Relaxed surfaces of Al2S3 (I41/amd)

Miller indices refer to the conventional cell with roughly a = 7.0 Å, c = 29.9 Å. A slab's termination, or an adsorbate's site, needn't be the most stable one. Unless it was free, the lattice is the bulk crystal's, which may come from another functional.

A (001) slab (16 Al and 24 S atoms), relaxed in r2SCAN:
40
Lattice="7.0484 0 0 0 7.0484 0 0 0 26.6223" pbc="T T F"
S 1.959 5.286 6.856
S 5.089 5.286 6.856
S 1.923 1.762 7.194
S 5.125 1.762 7.194
Al 3.524 0.015 7.35
Al 3.524 3.51 7.35
Al 0 5.286 8.038
S 0 0.029 9.522
Al 1.708 1.762 9.533
Al 5.341 1.762 9.533
S 0 3.495 9.522
S 3.524 0.08 9.655
S 3.524 3.444 9.655
Al 3.524 5.286 10.968
S 1.654 1.762 11.881
S 5.394 1.762 11.881
Al 0 0.137 11.989
Al 0 3.387 11.989
S 1.618 5.286 12.178
S 5.43 5.286 12.178
S 0 3.668 14.444
S 0 6.905 14.444
Al 1.899 5.286 14.633
Al 5.15 5.286 14.633
S 3.524 3.632 14.742
S 3.524 6.941 14.742
Al 0 1.762 15.655
S 1.842 1.762 16.968
S 5.207 1.762 16.968
Al 3.524 3.579 17.09
S 1.791 5.286 17.101
S 5.257 5.286 17.101
Al 3.524 6.994 17.09
Al 0 5.286 18.584
Al 1.777 1.762 19.272
Al 5.272 1.762 19.272
S 3.524 0.161 19.429
S 3.524 3.363 19.429
S 0 0.197 19.766
S 0 3.327 19.766

A (110) slab (48 Al and 72 S atoms), relaxed in r2SCAN:
120
Lattice="9.9679 0 0 -4.984 14.9839 0 0 0 28.8719" pbc="T T F"
S 5.243 9.815 7.789
S 2.223 12.295 7.898
S 2.341 2.417 7.991
S 0.161 4.794 7.987
S 0.145 14.761 8.028
S 9.713 0.022 8.143
S 4.627 5.238 8.112
S 7.372 7.542 8.063
S 7.485 2.392 8.206
S 2.667 8.001 8.172
S -2.362 12.345 8.332
Al 7.413 0.049 8.432
Al 4.997 7.574 8.357
S -0.173 9.975 8.377
Al -0.134 2.371 8.488
Al -2.488 9.983 8.512
Al -0.02 12.344 8.484
Al 2.421 4.607 8.584
Al 3.112 10.287 8.559
Al -1.243 6.146 9.25
Al 3.793 1.201 9.265
Al 7.499 2.518 10.549
Al 4.891 5.006 10.494
Al 2.461 7.501 10.496
Al 4.943 14.979 10.513
S 7.465 0.027 10.746
S -0.145 2.345 10.738
S 5.037 2.575 10.694
S 7.343 4.924 10.686
S 2.555 5.157 10.738
S 0.045 7.453 10.681
S 4.916 7.459 10.702
Al -0.004 9.877 10.722
Al -2.643 12.577 10.687
S 4.98 12.639 10.716
S -2.562 14.978 10.665
S 2.426 9.883 10.767
S -2.478 10.085 10.819
S -0.114 12.34 10.803
Al 1.206 13.659 12.02
Al 6.173 8.771 12.052
Al 5.06 12.575 13.05
S 0.004 0 13.131
Al 2.442 0.03 13.136
S 7.33 2.61 13.1
S 5.067 4.883 13.07
S 2.452 7.498 13.107
S 0.112 9.765 13.059
S -2.608 12.685 13.067
S 2.537 2.365 13.214
S -0.115 5.108 13.24
Al 0.012 7.429 13.151
Al 2.421 9.912 13.191
S 4.907 0.046 13.258
Al 4.858 2.47 13.295
Al 7.526 5.023 13.327
S -2.459 7.438 13.263
S 4.854 10.099 13.311
S 2.578 12.378 13.282
Al 8.705 1.356 14.439
Al 3.721 6.136 14.433
Al 2.542 2.469 15.545
S 2.525 0.054 15.609
S 4.869 2.384 15.632
Al -0.126 5.022 15.577
S -0.077 7.446 15.614
S 2.578 10.098 15.59
S 4.854 12.377 15.56
Al 4.996 0.063 15.721
S 7.521 5.127 15.658
S 4.988 7.492 15.741
Al 7.426 7.462 15.736
Al 2.421 12.564 15.681
S 0.083 2.609 15.802
S 2.346 4.882 15.772
S -2.608 9.791 15.805
Al 5.06 9.901 15.822
S 0.112 12.711 15.813
S 2.452 14.977 15.765
Al -3.794 13.705 16.82
Al 1.206 8.817 16.852
S 7.539 2.335 18.134
S 4.839 5.147 18.133
S 2.482 7.465 18.126
S -0.114 10.136 18.069
S -2.478 12.391 18.052
S 2.426 12.593 18.105
S 5.029 0.038 18.191
S 9.9 0.033 18.17
S 2.359 2.568 18.186
S 0.053 4.917 18.178
S 7.406 7.498 18.207
S 4.98 9.837 18.156
Al -2.643 9.899 18.185
Al -0.004 12.599 18.15
Al 2.515 4.974 18.322
Al -0.093 2.486 18.377
Al 4.943 7.496 18.359
Al 2.461 14.975 18.376
Al 3.741 1.346 19.622
Al -1.191 6.291 19.607
Al 7.405 2.885 20.288
Al 3.112 12.189 20.313
Al 4.85 5.121 20.383
Al 2.429 7.443 20.439
Al -0.02 10.132 20.388
Al -2.488 12.493 20.36
S -2.362 10.131 20.54
S -0.173 12.5 20.495
Al 4.997 14.902 20.515
S 2.501 5.1 20.666
S 4.729 7.47 20.729
S 2.667 14.475 20.7
S -0.357 2.254 20.76
S 0.145 7.715 20.844
S -2.596 14.934 20.809
S 5.145 2.698 20.885
S 7.325 5.075 20.881
S 2.223 10.18 20.974
S 5.243 12.66 21.083

A (112) slab (48 Al and 72 S atoms), relaxed in r2SCAN:
120
Lattice="9.9679 0 0 0 15.7911 0 0 0 28.1836" pbc="T T F"
S 0.196 15.113 6.785
S 4.551 15.148 6.983
Al 2.285 15.415 7.462
S 2.083 9.25 7.614
S 7.314 1.561 7.716
S 7.722 9.522 7.891
S 2.558 1.761 8.054
Al 4.902 1.423 8.161
Al 0.04 9.668 8.282
Al 8.851 0.02 8.437
S 5.183 3.819 8.419
S 9.812 11.92 8.416
S 5.147 11.935 8.59
S 9.712 4.004 8.704
Al 7.47 11.691 8.836
Al 7.44 3.492 8.953
S 2.357 6.236 9.237
Al 4.954 14.225 9.162
S 7.421 14.115 9.299
S 7.614 6.349 9.424
S 2.524 14.218 9.454
Al 0.008 6.136 9.642
Al 2.548 8.554 9.701
Al 3.757 4.628 10.032
Al 7.499 8.592 10.055
Al 1.174 12.515 10.101
S 4.914 0.561 10.24
Al 2.609 0.847 10.227
S 0.02 8.456 10.212
S 4.944 8.731 10.219
S 0.1 0.809 10.298
Al 4.981 11.053 10.772
Al 9.87 3.139 10.916
S 2.538 10.859 10.899
S 7.362 11.005 11.006
S 2.391 3.074 11.094
S 7.539 3.217 11.17
S 5.042 13.325 11.631
S 5.014 5.526 11.731
Al 7.44 5.514 11.652
Al 7.443 13.478 11.688
S 9.904 5.433 11.837
S 9.864 13.375 11.768
S 7.348 7.776 12.411
S 2.559 8.005 12.436
S 2.384 0.1 12.539
Al 4.984 7.837 12.499
S 7.526 15.642 12.489
Al 9.853 15.688 12.584
S 0.112 2.278 13.244
S 4.837 10.18 13.185
Al 2.397 10.25 13.302
Al 3.77 14.242 13.302
S 4.893 2.531 13.432
Al 1.253 6.439 13.394
Al 2.573 2.409 13.467
S 0.094 10.369 13.48
S 7.514 12.647 13.992
Al 4.971 4.769 14.081
S 7.422 4.848 14.097
S 2.438 12.547 14.087
Al 9.955 12.625 14.103
S 2.53 4.747 14.192
S 5.078 7.026 14.704
Al 7.557 14.986 14.716
Al 6.237 10.955 14.789
S 9.877 14.863 14.751
Al 8.754 3.153 14.882
Al 7.381 7.144 14.882
S 5.096 15.117 14.94
S 9.821 7.215 14.998
S 7.368 1.504 15.645
Al 4.869 1.706 15.6
S 2.542 1.753 15.694
S 7.543 9.39 15.748
Al 0 9.558 15.684
S 2.364 9.619 15.773
S 4.92 11.962 16.346
S 4.88 4.019 16.415
Al 2.459 3.916 16.496
S 0.031 11.869 16.453
Al 2.456 11.881 16.532
S 0.058 4.069 16.553
S 2.555 14.178 17.014
S 7.375 14.321 17.09
S 2.378 6.389 17.177
S 7.522 6.536 17.285
Al 4.886 14.255 17.268
Al 9.965 6.342 17.412
S 5.084 0.795 17.885
S 9.898 1.043 17.944
Al 7.593 0.757 17.956
S 9.928 8.664 17.964
S 5.004 8.939 17.972
Al 6.158 4.88 18.082
Al 2.515 8.803 18.128
Al 8.741 12.766 18.151
Al 7.532 8.84 18.482
Al 4.992 11.258 18.542
S 7.508 3.176 18.729
S 2.63 11.046 18.759
S 2.437 3.279 18.885
S 7.341 11.159 18.947
Al 9.938 3.17 19.022
Al 2.456 13.902 19.231
Al 2.486 5.704 19.348
S 4.728 13.39 19.479
S 0.163 5.46 19.594
Al 3.867 1.584 19.747
S 4.828 5.474 19.767
S 0.2 13.575 19.764
Al 5.024 7.727 19.902
Al 9.886 0.181 20.022
S 7.542 15.633 20.13
S 2.738 7.873 20.292
S 2.33 0.042 20.468
S 7.067 8.144 20.569
Al 7.269 1.98 20.722
S 9.535 2.246 21.2
S 5.179 2.282 21.398
